Relaxed point defects in CaSc2O4 (Cmcm)

Each is one defect in a periodic cell, named by the atoms that it adds and removes. Nearby atoms may have rearranged, and its site needn't be the most stable one. Unless it was free, the lattice is the bulk crystal's, which may come from another functional.

Sc in place of one O atom (Ca14O55Sc29, charge +3), relaxed in r2SCAN:
98
Lattice="0 -10.2774 0 0 0 10.3628 -10.8903 -5.1387 0" pbc="T T T"
O -10.889 -15.369 0.039
O -3.127 -10.26 0.035
O -7.759 -5.122 0.038
Sc -7.741 -11.607 0.735
Sc -4.671 -11.643 0.745
Sc -6.214 -6.504 0.745
Sc -3.145 -6.471 0.736
Sc -10.889 -11.6 0.756
Sc -9.339 -6.535 0.773
Sc -1.547 -1.394 0.772
O -9.342 -12.975 1.144
O -6.221 -12.997 1.12
O -10.889 -7.877 1.147
O -7.78 -7.863 1.135
O -4.665 -7.86 1.118
O -1.545 -7.837 1.143
O -3.106 -2.725 1.134
Ca -10.888 -14.264 2.548
Ca -3.154 -9.118 2.548
Ca -7.733 -3.978 2.548
O -10.887 -10.767 2.57
O -7.782 -10.768 2.571
O -4.684 -10.781 2.569
O -1.559 -10.765 2.591
Ca -9.323 -9.11 2.577
Ca -6.224 -9.104 2.565
O -9.327 -5.627 2.592
O -6.201 -5.643 2.569
O -3.103 -5.631 2.571
Ca -4.662 -3.966 2.565
Ca -1.564 -3.973 2.574
O -9.336 -12.974 3.97
O -6.227 -13.011 4.022
O -10.888 -7.88 4.016
O -7.783 -7.873 4.015
O -4.658 -7.874 4.021
O -1.551 -7.837 3.97
O -3.101 -2.736 4.014
Sc -4.675 -11.659 4.386
Sc -10.889 -11.604 4.38
Sc -7.739 -11.608 4.402
Sc -9.334 -6.55 4.396
Sc -6.207 -6.517 4.387
Sc -3.147 -6.47 4.403
Sc -1.55 -1.413 4.394
O -3.157 -10.3 5.111
O -7.729 -5.163 5.112
O -10.888 -15.356 5.21
O -9.344 -10.293 5.186
O -6.231 -10.272 5.168
O -1.541 -5.154 5.185
O -4.655 -5.133 5.168
Sc -9.122 -14.078 5.607
Sc -1.761 -8.943 5.607
Sc -10.888 -8.932 5.891
Sc -7.78 -8.883 5.899
Sc -4.729 -8.898 5.921
Sc -6.156 -3.759 5.923
Sc -3.105 -3.746 5.9
O -7.785 -12.694 6.283
O -3.101 -7.555 6.283
O -9.336 -7.542 6.299
O -6.227 -7.528 6.301
O -4.657 -2.389 6.3
O -1.55 -2.404 6.298
Sc -10.888 -13.833 7.616
Ca -6.198 -11.423 7.746
Ca -4.689 -6.285 7.747
Ca -3.122 -11.458 7.752
Ca -9.224 -11.283 7.798
O -4.639 -9.765 7.753
O -1.559 -9.764 7.765
O -7.717 -9.703 7.757
Ca -10.889 -6.519 7.759
Ca -7.765 -6.319 7.752
Ca -1.664 -6.147 7.793
O -9.328 -4.626 7.767
O -6.247 -4.626 7.755
O -3.17 -4.566 7.757
O 0 -4.589 7.763
O -10.889 -12.676 9.154
O -7.779 -12.686 9.221
O -9.338 -7.527 9.224
O -6.228 -7.517 9.203
O -3.107 -7.547 9.22
O -4.657 -2.378 9.202
O -1.549 -2.388 9.224
Sc -7.777 -8.87 9.614
Sc -4.718 -8.888 9.583
Sc 0 -3.773 9.632
Sc -6.169 -3.747 9.584
Sc -3.11 -3.734 9.614
Sc -9.182 -14.072 9.824
Sc -1.705 -8.93 9.823
O -9.34 -10.284 10.314
O -6.228 -10.258 10.348
O -4.658 -5.119 10.349
O -1.548 -5.144 10.318

Sc in place of one O atom (Ca14O55Sc29, charge +5), loosely relaxed in r2SCAN:
98
Lattice="0 -10.2774 0 0 0 10.3628 -10.8903 -5.1387 0" pbc="T T T"
O -6.252 -10.271 0.027
O -4.634 -5.132 0.027
O -9.382 -10.226 0.086
O -3.15 -10.246 0.053
O -7.735 -5.108 0.054
O -1.504 -5.086 0.086
O -10.888 -15.406 0.316
Sc -10.888 -11.661 0.806
Sc -4.781 -11.654 0.795
Sc -7.787 -11.646 0.779
Sc -6.105 -6.516 0.794
Sc -3.099 -6.506 0.78
Sc -9.007 -6.392 0.886
Sc -1.878 -1.251 0.887
O -6.249 -13.018 1.149
O -4.637 -7.879 1.149
O -9.328 -13.009 1.156
O -7.755 -7.893 1.205
O -1.559 -7.87 1.156
O -3.13 -2.754 1.206
Ca -10.888 -14.278 2.628
O -7.714 -10.865 2.626
O -10.887 -10.819 2.63
O -4.63 -10.814 2.625
O -1.588 -10.744 2.616
Ca -6.187 -9.142 2.622
Ca -3.147 -9.064 2.628
O -6.254 -5.676 2.624
O -3.172 -5.726 2.626
O -9.297 -5.607 2.616
Ca -4.699 -4.002 2.621
Ca -7.739 -3.928 2.627
Ca -9.242 -9.288 2.717
Ca -1.643 -4.149 2.718
O -10.888 -7.905 3.869
O -7.741 -7.938 4.037
O -3.144 -2.799 4.037
O -9.313 -13.053 4.071
O -6.219 -13.056 4.084
O -4.666 -7.917 4.084
O -1.572 -7.913 4.072
Sc -9.229 -6.59 4.317
Sc -1.656 -1.449 4.317
Sc -10.887 -11.729 4.444
Sc -7.742 -11.688 4.477
Sc -4.688 -11.688 4.468
Sc -6.196 -6.549 4.467
Sc -3.142 -6.549 4.478
O -10.886 -15.365 4.962
O -9.329 -10.331 5.153
O -1.555 -5.193 5.154
O -6.216 -10.339 5.26
O -3.073 -10.348 5.257
O -7.812 -5.211 5.255
O -4.669 -5.2 5.26
Sc -10.888 -9.035 5.806
Sc -9.289 -14.037 5.871
Sc -1.597 -8.897 5.873
Sc -7.741 -8.956 5.953
Sc -4.672 -8.947 5.972
Sc -6.214 -3.809 5.971
Sc -3.143 -3.816 5.954
O -9.328 -7.643 6.243
O -1.557 -2.504 6.242
O -10.887 -12.77 6.344
O -7.8 -12.74 6.367
O -6.217 -7.593 6.356
O -3.085 -7.6 6.367
O -4.668 -2.455 6.356
Ca -10.888 -6.229 6.682
Ca -9.314 -11.472 7.711
O -10.888 -9.835 7.687
Ca -1.571 -6.332 7.713
Ca -3.138 -11.496 7.753
Ca -6.224 -11.428 7.783
O -4.625 -9.8 7.813
O -7.829 -9.743 7.834
Ca -7.747 -6.357 7.753
Ca -4.661 -6.287 7.784
O -6.26 -4.662 7.813
O -3.056 -4.602 7.834
O -1.372 -10.03 7.947
O -9.514 -4.892 7.947
Sc -10.888 -6.058 9.047
O -10.888 -12.687 9.238
O -7.777 -12.668 9.219
O -3.108 -7.528 9.218
O -6.252 -7.55 9.262
O -4.634 -2.411 9.263
Sc -10.888 -9.115 9.458
O -9.495 -7.512 9.455
O -1.39 -2.372 9.455
Sc -4.701 -8.907 9.615
Sc -6.184 -3.77 9.615
Sc -9.259 -13.917 9.658
Sc -7.761 -8.924 9.679
Sc -1.627 -8.777 9.658
Sc -3.125 -3.783 9.68

Sc in place of one O atom (Ca14O55Sc29, charge +2, atomic moments summing to 0.8 μB), loosely relaxed in r2SCAN:
98
Lattice="0 -10.2774 0 0 0 10.3628 -10.8903 -5.1387 0" pbc="T T T"
Sc -7.773 -11.678 0.735
Sc -4.701 -11.672 0.718
Sc -9.226 -6.622 0.658
Sc -6.188 -6.533 0.72
Sc -3.115 -6.543 0.737
Sc 0 -6.515 0.728
Sc -1.664 -1.488 0.653
O -9.409 -13.138 1.113
O -6.249 -13.043 1.128
O -1.482 -7.996 1.111
O -10.889 -7.855 1.092
O -7.742 -7.924 1.125
O -4.64 -7.905 1.128
O -3.146 -2.787 1.125
Sc -0.007 -9.543 1.222
O -1.385 -10.649 2.474
O -9.5 -5.512 2.478
O -10.887 -10.812 2.58
O -7.781 -10.811 2.563
O -4.63 -10.794 2.552
Ca -9.33 -9.149 2.575
Ca -6.21 -9.137 2.577
Ca -3.108 -9.107 2.596
O -6.255 -5.655 2.554
O -3.103 -5.674 2.565
Ca -7.776 -3.969 2.591
Ca -4.674 -4 2.576
Ca -1.556 -4.009 2.572
Ca -10.882 -14.226 3.536
O -6.211 -12.995 4.022
O -10.887 -7.85 3.998
O -7.797 -7.854 3.992
O -4.672 -7.856 4.022
O -3.086 -2.715 3.991
O -9.277 -12.936 4.114
O -1.604 -7.799 4.112
Sc -7.737 -11.627 4.428
Sc -4.656 -11.641 4.394
Sc -9.312 -6.536 4.416
Sc -6.226 -6.502 4.396
Sc -3.145 -6.489 4.43
Sc -1.571 -1.397 4.416
Sc -10.886 -11.519 4.489
O -6.209 -10.251 5.128
O -3.086 -10.246 5.097
O -7.797 -5.109 5.101
O -4.674 -5.113 5.13
O -9.337 -10.236 5.16
O -1.546 -5.1 5.164
O -10.889 -5.184 5.275
Sc -10.886 -8.869 5.915
Sc -7.77 -8.899 5.901
Sc -4.689 -8.902 5.906
Sc -6.194 -3.762 5.906
Sc -3.112 -3.76 5.902
Sc -9.254 -14.009 6.011
Sc -1.627 -8.871 6.008
O -10.886 -12.688 6.327
O -7.747 -12.665 6.346
O -9.322 -7.528 6.276
O -6.231 -7.536 6.29
O -3.135 -7.527 6.346
O -4.652 -2.397 6.289
O -1.562 -2.39 6.276
O -1.577 -9.86 7.721
O -7.764 -9.771 7.729
O -4.657 -9.778 7.735
O -10.887 -9.75 7.741
Ca -10.888 -6.335 7.716
O -9.309 -4.72 7.724
O -6.23 -4.64 7.736
O -3.123 -4.633 7.729
Ca -6.21 -11.452 7.763
Ca -3.141 -11.491 7.77
Ca -9.33 -11.394 7.775
Ca -7.745 -6.352 7.768
Ca -4.675 -6.313 7.761
Ca -1.555 -6.252 7.77
O -10.889 -12.784 9.205
O -7.736 -12.677 9.197
O -9.315 -7.596 9.187
O -6.229 -7.585 9.201
O -3.154 -7.537 9.196
O -1.571 -2.457 9.184
O -4.658 -2.448 9.201
Sc -9.21 -14.054 9.443
Sc -1.677 -8.912 9.436
Sc -7.756 -8.96 9.576
Sc -10.888 -8.925 9.594
Sc -4.698 -8.944 9.593
Sc -6.19 -3.806 9.594
Sc -3.131 -3.826 9.578
O -9.346 -10.335 10.325
O -6.251 -10.327 10.337
O -3.177 -10.339 10.274
O -7.71 -5.196 10.282
O -4.636 -5.184 10.34
O -1.541 -5.194 10.329

Sc in place of one O atom (Ca14O55Sc29, charge +4, atomic moments summing to 0.5 μB), relaxed in r2SCAN:
98
Lattice="0 -10.2774 0 0 0 10.3628 -10.8903 -5.1387 0" pbc="T T T"
O -10.889 -15.367 0.034
O -3.118 -10.256 0.033
O -7.769 -5.118 0.035
Sc -10.889 -11.605 0.722
Sc -7.739 -11.61 0.739
Sc -4.672 -11.642 0.745
Sc -6.214 -6.503 0.745
Sc -3.148 -6.473 0.739
Sc -9.34 -6.525 0.773
Sc -1.547 -1.385 0.772
O -9.355 -12.973 1.132
O -6.221 -12.997 1.123
O -10.889 -7.874 1.145
O -7.784 -7.859 1.137
O -4.665 -7.859 1.122
O -1.533 -7.835 1.132
O -3.104 -2.72 1.137
Ca -10.888 -14.256 2.539
O -10.887 -10.752 2.531
Ca -3.156 -9.119 2.533
Ca -7.731 -3.979 2.532
O -7.797 -10.776 2.58
O -4.684 -10.783 2.571
O -1.551 -10.76 2.608
Ca -9.316 -9.099 2.553
Ca -6.225 -9.112 2.56
O -9.335 -5.621 2.607
O -6.202 -5.644 2.57
O -3.089 -5.638 2.58
Ca -4.662 -3.973 2.56
Ca -1.571 -3.961 2.552
O -9.361 -12.98 4.005
O -6.241 -13.017 4.033
O -10.887 -7.876 4.02
O -7.787 -7.876 4.014
O -4.644 -7.879 4.032
O -1.524 -7.842 4.004
O -3.098 -2.739 4.014
Sc -10.887 -11.567 4.3
Sc -4.695 -11.665 4.378
Sc -7.75 -11.609 4.413
Sc -9.319 -6.577 4.385
Sc -6.188 -6.525 4.378
Sc -3.135 -6.472 4.413
Sc -1.565 -1.442 4.385
O -3.183 -10.311 5.102
O -7.702 -5.173 5.102
O -9.362 -10.308 5.19
O -6.241 -10.276 5.174
O -1.522 -5.169 5.19
O -4.643 -5.137 5.174
O -10.887 -15.25 5.326
Sc -9.042 -14.133 5.599
Sc -1.842 -8.996 5.598
Sc -10.887 -8.942 5.902
Sc -7.79 -8.884 5.906
Sc -4.763 -8.9 5.934
Sc -6.121 -3.761 5.935
Sc -3.094 -3.748 5.907
O -7.802 -12.703 6.299
O -3.082 -7.564 6.3
O -9.34 -7.536 6.298
O -6.237 -7.526 6.301
O -4.647 -2.388 6.301
O -1.544 -2.399 6.298
Sc -10.889 -13.83 7.493
Ca -3.121 -11.465 7.769
Ca -6.192 -11.422 7.753
O -4.629 -9.766 7.755
O -7.709 -9.694 7.761
O -1.541 -9.744 7.755
Ca -10.888 -6.513 7.762
Ca -7.766 -6.326 7.769
Ca -4.696 -6.284 7.754
O -9.345 -4.605 7.756
O -6.257 -4.627 7.756
O -3.179 -4.556 7.762
O 0.001 -4.611 7.765
Ca -9.2 -11.265 7.86
Ca -1.688 -6.126 7.859
O -10.888 -12.71 9.076
O -7.779 -12.684 9.224
O -9.338 -7.522 9.225
O -6.227 -7.515 9.206
O -3.108 -7.545 9.224
O -4.66 -2.376 9.206
O -1.549 -2.383 9.225
Sc -7.771 -8.864 9.623
Sc -4.715 -8.887 9.588
Sc 0 -3.759 9.631
Sc -6.174 -3.746 9.589
Sc -3.118 -3.727 9.624
Sc -9.196 -14.069 9.804
Sc -1.692 -8.928 9.803
O -9.34 -10.292 10.293
O -1.547 -5.152 10.294
O -6.229 -10.255 10.357
O -4.658 -5.116 10.358

Sc in place of one Ca atom (Ca31O128Sc65, charge +1), relaxed in r2SCAN:
224
Lattice="0 10.2774 10.3628 0 10.2774 -10.3628 -12.4461 10.2774 0" pbc="T T T"
Sc -10.896 19.19 -9.618
O -1.48 12.622 -9.159
O -9.354 17.841 -9.205
O -1.412 9.938 -7.772
Ca -3.123 11.444 -7.771
Sc -0.001 11.454 -7.773
O -6.216 14.902 -7.772
O -3.094 14.889 -7.772
Ca -7.775 16.568 -7.774
Ca -4.662 16.566 -7.772
O -11.035 20.216 -7.773
O -1.481 12.622 -6.384
O -10.966 22.899 -6.385
O 0 7.563 -6.342
O -4.656 12.68 -6.327
O -9.354 17.839 -6.341
O -6.226 17.815 -6.325
Sc -1.55 8.912 -5.927
Sc -9.331 14.037 -5.93
Sc -6.221 14.039 -5.932
Sc -3.108 14.038 -5.934
Sc -0.001 14.05 -5.936
Sc -10.896 19.19 -5.928
Sc -7.778 19.18 -5.931
O -6.218 10.275 -5.184
O -3.102 10.279 -5.2
O 0 10.277 -5.182
O -10.892 15.42 -5.192
O -7.78 15.417 -5.187
O -4.655 15.402 -5.187
O -1.557 15.398 -5.184
O -9.344 20.556 -5.201
O -6.228 20.552 -5.184
Sc 0 6.507 -4.441
Sc -7.776 11.646 -4.43
Sc -4.665 11.644 -4.435
Sc -1.547 11.639 -4.429
Sc -9.338 16.786 -4.438
Sc -6.227 16.783 -4.432
Sc -3.115 16.782 -4.431
Sc -10.899 21.916 -4.43
Sc -7.781 21.921 -4.436
O -1.551 7.884 -4.057
O -3.09 13.003 -4.062
O -10.896 18.162 -4.057
O -9.356 23.28 -4.062
O -4.661 7.867 -4.044
O -9.332 13.008 -4.032
O -6.215 13.007 -4.039
O 0 13.009 -4.047
O -7.785 18.146 -4.044
O -4.67 18.142 -4.037
Ca -1.553 3.976 -2.589
O -3.108 5.646 -2.598
O 0.001 5.65 -2.599
Ca -6.223 9.116 -2.59
Ca -3.111 9.111 -2.586
Ca 0 9.109 -2.585
O -7.782 10.783 -2.586
O -4.664 10.782 -2.595
O -1.553 10.779 -2.597
Ca -10.892 14.253 -2.59
Ca -7.78 14.253 -2.587
Ca -4.666 14.253 -2.591
Ca -1.553 14.253 -2.594
O -9.338 15.924 -2.597
O -6.223 15.917 -2.59
O -3.108 15.924 -2.584
O 0 15.927 -2.583
Ca -9.334 19.389 -2.587
Ca -6.223 19.393 -2.59
Ca -3.111 19.389 -2.594
O -10.892 21.056 -2.597
O -7.782 21.06 -2.596
O -4.663 21.06 -2.585
Ca -10.892 24.531 -2.595
O -9.332 23.286 -1.15
O 0.001 2.733 -1.136
O -7.785 7.868 -1.137
O -4.67 7.864 -1.144
O -1.556 7.862 -1.146
O -9.356 13.003 -1.12
O -6.23 13.006 -1.142
O -3.113 13.008 -1.15
O 0 13.008 -1.148
O -10.89 18.139 -1.146
O -7.776 18.142 -1.144
O -4.661 18.145 -1.137
O -1.55 18.163 -1.125
O -6.215 23.284 -1.141
Sc -3.114 6.505 -0.751
Sc 0 6.508 -0.753
Sc -10.899 11.64 -0.753
Sc -4.669 11.646 -0.751
Sc -1.556 11.645 -0.752
Sc -9.332 16.782 -0.75
Sc -10.89 21.923 -0.753
Sc -7.776 21.924 -0.752
Sc -6.226 6.506 -0.749
Sc -7.781 11.644 -0.747
Sc -6.22 16.783 -0.748
Sc -3.108 16.786 -0.744
Sc 0 16.785 -0.741
Sc -4.664 21.921 -0.746
Sc -9.338 27.062 -0.743
O 0 0 0.001
O -4.654 5.125 0.005
O -1.556 5.12 0.001
O -9.344 10.279 0.019
O -6.228 10.274 0.002
O -3.114 10.271 -0.006
O 0 10.271 -0.006
O -10.889 15.398 0.002
O -7.791 15.402 0.006
O -4.666 15.417 0.007
O -1.555 15.42 0.01
O -9.333 20.549 -0.006
O -6.218 20.552 0.002
O -3.102 20.556 0.02
O -10.891 25.698 0.012
O -7.779 25.695 0.007
Sc -7.777 8.903 0.748
Sc -4.666 8.899 0.75
Sc -1.556 8.901 0.748
Sc -3.115 14.037 0.749
Sc 0 14.035 0.748
Sc -10.891 19.179 0.747
Sc -7.78 19.177 0.749
Sc -4.669 19.18 0.75
Sc -1.55 19.19 0.746
Sc -9.331 24.313 0.749
Sc -3.106 3.762 0.752
Sc 0.001 3.773 0.754
Sc -9.339 14.038 0.753
Sc -6.225 14.039 0.751
Sc -6.221 24.316 0.751
O -6.225 7.539 1.143
O -3.111 7.536 1.141
O -0.001 7.537 1.14
O -7.79 12.68 1.145
O -4.672 12.676 1.141
O -1.558 12.676 1.139
O -9.335 17.814 1.141
O -6.221 17.816 1.144
O -10.888 22.953 1.139
O -7.774 22.954 1.141
O -4.655 22.958 1.146
O -10.966 12.622 1.203
O -3.092 17.84 1.159
O 0 17.84 1.16
O 0 4.64 2.591
Ca -1.555 6.304 2.593
O -7.801 9.764 2.59
O -4.672 9.762 2.591
O -1.556 9.762 2.591
Ca -9.325 11.445 2.589
Ca -6.225 11.427 2.591
Ca -3.113 11.43 2.592
Ca 0 11.431 2.59
O -9.352 14.89 2.591
O -6.231 14.901 2.591
O -3.117 14.9 2.591
O -0.001 14.896 2.59
Ca -10.892 16.581 2.591
Ca -7.785 16.567 2.59
Ca -4.672 16.568 2.591
Ca -1.557 16.555 2.591
O -10.89 20.039 2.591
O -7.775 20.04 2.591
O -4.647 20.041 2.591
Ca -9.334 21.707 2.589
Ca -6.222 21.704 2.591
O -9.329 25.177 2.591
Ca -10.89 26.831 2.589
O -3.112 7.536 4.041
O 0 7.538 4.043
O -7.791 12.681 4.036
O -4.672 12.676 4.04
O -1.558 12.676 4.042
O -9.335 17.813 4.04
O -6.221 17.815 4.038
O -3.093 17.84 4.023
O -10.888 22.953 4.042
O -7.774 22.954 4.04
Sc -4.667 8.899 4.433
Sc -1.556 8.902 4.435
Sc -9.34 14.039 4.429
Sc -6.225 14.039 4.431
Sc -3.115 14.036 4.432
Sc 0 14.034 4.432
Sc -10.89 19.179 4.434
Sc -7.78 19.176 4.432
Sc -4.669 19.18 4.433
O -3.114 10.272 5.187
O 0 10.271 5.188
O -10.89 15.398 5.18
O -7.792 15.402 5.176
O -4.667 15.417 5.174
O -1.555 15.42 5.17
O -9.333 20.548 5.187
Sc 0 6.508 5.934
Sc -4.67 11.646 5.934
Sc -1.557 11.646 5.934
Sc -9.332 16.782 5.933
Sc -6.22 16.783 5.93
Sc -3.109 16.785 5.924
Sc -10.889 21.923 5.933
O -1.556 7.861 6.327
O -6.231 13.007 6.324
O -3.114 13.009 6.332
O 0 13.008 6.329
O -10.89 18.139 6.328
O -7.776 18.142 6.326
Ca 0 9.11 7.765
O -1.553 10.779 7.779
Ca -7.78 14.254 7.77
Ca -4.665 14.253 7.777
O -9.338 15.924 7.779
O -6.223 15.917 7.772
Ca -9.334 19.389 7.767
O -10.892 21.056 7.778
O -3.089 13.003 9.243
O -10.895 18.162 9.238
Sc -1.547 11.64 9.611

Ca in place of one Sc atom (Ca33O128Sc63, charge -1), relaxed in r2SCAN:
224
Lattice="0 10.2774 10.3628 0 10.2774 -10.3628 -12.4461 10.2774 0" pbc="T T T"
Sc -10.888 19.187 -9.61
O -1.681 12.574 -9.209
O -9.334 17.82 -9.208
O -1.553 9.762 -7.764
Ca -3.114 11.438 -7.757
Ca 0 11.445 -7.789
O -6.225 14.912 -7.768
O -3.107 14.912 -7.765
Ca -7.779 16.579 -7.77
Ca -4.666 16.575 -7.778
O -10.893 20.039 -7.764
O 0 7.545 -6.315
O -4.668 12.688 -6.318
O -1.55 12.687 -6.306
O -9.334 17.825 -6.322
O -6.221 17.823 -6.322
O -10.896 22.965 -6.306
Sc -1.554 8.909 -5.924
Sc -9.335 14.046 -5.926
Sc -6.22 14.049 -5.927
Sc -3.102 14.048 -5.926
Sc 0 14.063 -5.89
Sc -10.892 19.186 -5.926
Sc -7.777 19.185 -5.929
O -6.222 10.282 -5.18
O -3.113 10.279 -5.176
O 0 10.274 -5.165
O -10.891 15.423 -5.185
O -7.779 15.421 -5.184
O -4.669 15.419 -5.174
O -9.333 20.555 -5.177
O -1.577 15.412 -5.104
Sc 0 6.511 -4.424
Sc -7.78 11.653 -4.429
Sc -4.668 11.653 -4.427
Sc -1.554 11.654 -4.423
Sc -9.334 16.791 -4.43
Sc -6.222 16.79 -4.428
Sc -3.111 16.789 -4.414
Sc -10.892 21.931 -4.424
Sc -7.778 21.93 -4.428
O -4.668 7.876 -4.038
O -1.556 7.872 -4.035
O -9.333 13.018 -4.036
O -6.224 13.015 -4.034
O -3.116 13.009 -4.028
O 0 12.996 -3.996
O -10.891 18.15 -4.035
O -7.778 18.154 -4.038
O -4.673 18.157 -4.031
O -9.33 23.285 -4.028
Ca -1.557 3.985 -2.566
O 0 5.649 -2.583
O -3.124 5.654 -2.601
Ca -6.221 9.119 -2.586
Ca -3.109 9.117 -2.584
Ca 0 9.115 -2.581
O -7.769 10.789 -2.592
O -4.664 10.787 -2.587
O -1.556 10.784 -2.582
Ca -10.888 14.262 -2.567
Ca -7.778 14.259 -2.585
Ca -4.667 14.257 -2.584
Ca -1.557 14.269 -2.59
O -9.323 15.931 -2.601
O -6.221 15.925 -2.589
O -3.121 15.929 -2.573
O 0 15.933 -2.572
Ca -9.336 19.394 -2.588
Ca -6.225 19.396 -2.586
Ca -3.117 19.4 -2.566
O -10.889 21.061 -2.582
O -7.782 21.065 -2.587
O -4.677 21.067 -2.592
Ca -10.889 24.546 -2.591
O 0.001 2.661 -1.206
O -9.32 13.014 -1.153
O -7.779 7.866 -1.137
O -4.684 7.89 -1.145
O -1.552 7.889 -1.143
O -6.213 13.013 -1.145
O -3.107 13.015 -1.139
O 0 13.017 -1.133
O -4.668 18.144 -1.137
O -1.555 18.145 -1.132
O -10.894 18.165 -1.144
O -7.763 18.167 -1.145
O -9.339 23.293 -1.139
O -6.233 23.29 -1.144
O -10.891 28.422 -1.131
Sc -3.114 6.512 -0.75
Sc -6.219 6.512 -0.745
Sc 0 6.506 -0.737
Sc -10.894 11.654 -0.743
Sc -7.778 11.651 -0.747
Sc -4.665 11.653 -0.745
Sc -1.554 11.654 -0.744
Sc -9.333 16.788 -0.748
Sc -6.227 16.789 -0.744
Sc -3.112 16.789 -0.735
Sc 0 16.792 -0.733
Sc -10.893 21.931 -0.745
Sc -7.781 21.931 -0.746
Sc -4.668 21.928 -0.746
Sc -9.335 27.065 -0.734
O -4.692 5.142 0
O -1.647 5.199 -0.04
O -9.311 10.243 -0.029
O -6.219 10.281 0.002
O -3.111 10.286 0.006
O 0 10.287 0.01
O -7.755 15.419 0.001
O -4.66 15.418 0.007
O -1.554 15.415 0.01
O -10.799 15.475 -0.039
O -3.134 20.52 -0.029
O 0 20.539 0.002
O -9.336 20.564 0.007
O -6.227 20.559 0.003
O -10.893 25.693 0.012
O -7.787 25.695 0.009
Sc -7.782 8.907 0.748
Sc -1.559 8.908 0.748
Sc -6.226 14.048 0.75
Sc -10.888 19.185 0.747
Sc -7.776 19.186 0.749
Sc -4.665 19.184 0.749
Sc -6.221 24.326 0.749
Sc -3.105 3.752 0.751
Ca 0 3.793 0.814
Sc -4.671 8.908 0.75
Sc -9.342 14.028 0.753
Sc -3.111 14.047 0.755
Sc 0 14.045 0.757
Sc -1.559 19.187 0.753
Sc -9.336 24.323 0.756
O -6.224 7.544 1.149
O 0 7.549 1.147
O -3.121 7.562 1.146
O -7.752 12.68 1.144
O -4.66 12.684 1.148
O -9.326 17.84 1.146
O -6.223 17.822 1.149
O -7.786 22.961 1.148
O -4.694 22.958 1.144
O -10.765 12.573 1.155
O -1.555 12.683 1.151
O -3.112 17.819 1.155
O 0 17.822 1.156
O -10.892 22.96 1.151
Ca -1.564 6.327 2.61
O -7.773 9.766 2.593
O -4.67 9.773 2.595
O -1.557 9.767 2.597
Ca -9.332 11.436 2.606
Ca -6.222 11.442 2.59
Ca -3.111 11.436 2.598
Ca 0 11.434 2.597
O -9.34 14.912 2.598
O -6.222 14.912 2.595
O -3.11 14.913 2.596
O -0.001 14.913 2.595
Ca -10.882 16.605 2.61
Ca -7.782 16.575 2.584
Ca -4.668 16.579 2.594
Ca -1.556 16.582 2.6
O -10.891 20.044 2.597
O -4.673 20.044 2.593
O -7.777 20.052 2.595
Ca -9.336 21.713 2.595
Ca -6.224 21.72 2.59
O -9.337 25.19 2.596
Ca -10.892 26.859 2.599
O 0 4.766 2.78
O -7.779 12.688 4.045
O -4.668 12.687 4.04
O -1.557 12.686 4.039
O -6.226 17.823 4.041
O -3.112 17.826 4.041
O -10.889 22.964 4.039
O -7.778 22.965 4.04
O -3.113 7.549 4.052
O 0 7.571 4.067
O -9.334 17.826 4.052
Sc -4.667 8.909 4.436
Sc -1.556 8.918 4.448
Sc -9.344 14.049 4.438
Sc -6.226 14.049 4.435
Sc -3.111 14.045 4.435
Sc 0 14.046 4.437
Sc -10.89 19.195 4.448
Sc -7.779 19.187 4.436
Sc -4.669 19.186 4.435
O -6.224 10.281 5.183
O -3.115 10.288 5.178
O 0 10.29 5.184
O -7.778 15.419 5.19
O -4.668 15.421 5.177
O -1.556 15.422 5.178
O -9.331 20.564 5.178
O -10.869 15.411 5.259
Sc -0.001 6.518 5.949
Sc -4.666 11.653 5.934
Sc -1.554 11.657 5.945
Sc -9.335 16.79 5.95
Sc -6.224 16.789 5.935
Sc -3.112 16.79 5.931
Sc -10.891 21.934 5.944
O -1.559 7.881 6.341
O -6.222 13.015 6.328
O -3.113 13.018 6.327
O 0 13.02 6.318
O -10.889 18.157 6.341
O -7.773 18.156 6.332
Ca 0.001 9.127 7.791
O -1.568 10.771 7.763
Ca -7.779 14.257 7.777
Ca -4.668 14.259 7.779
O -9.325 15.928 7.79
O -6.225 15.925 7.773
Ca -9.328 19.398 7.795
O -10.877 21.048 7.762
O -3.125 13.014 9.21
Sc -1.552 11.654 9.621
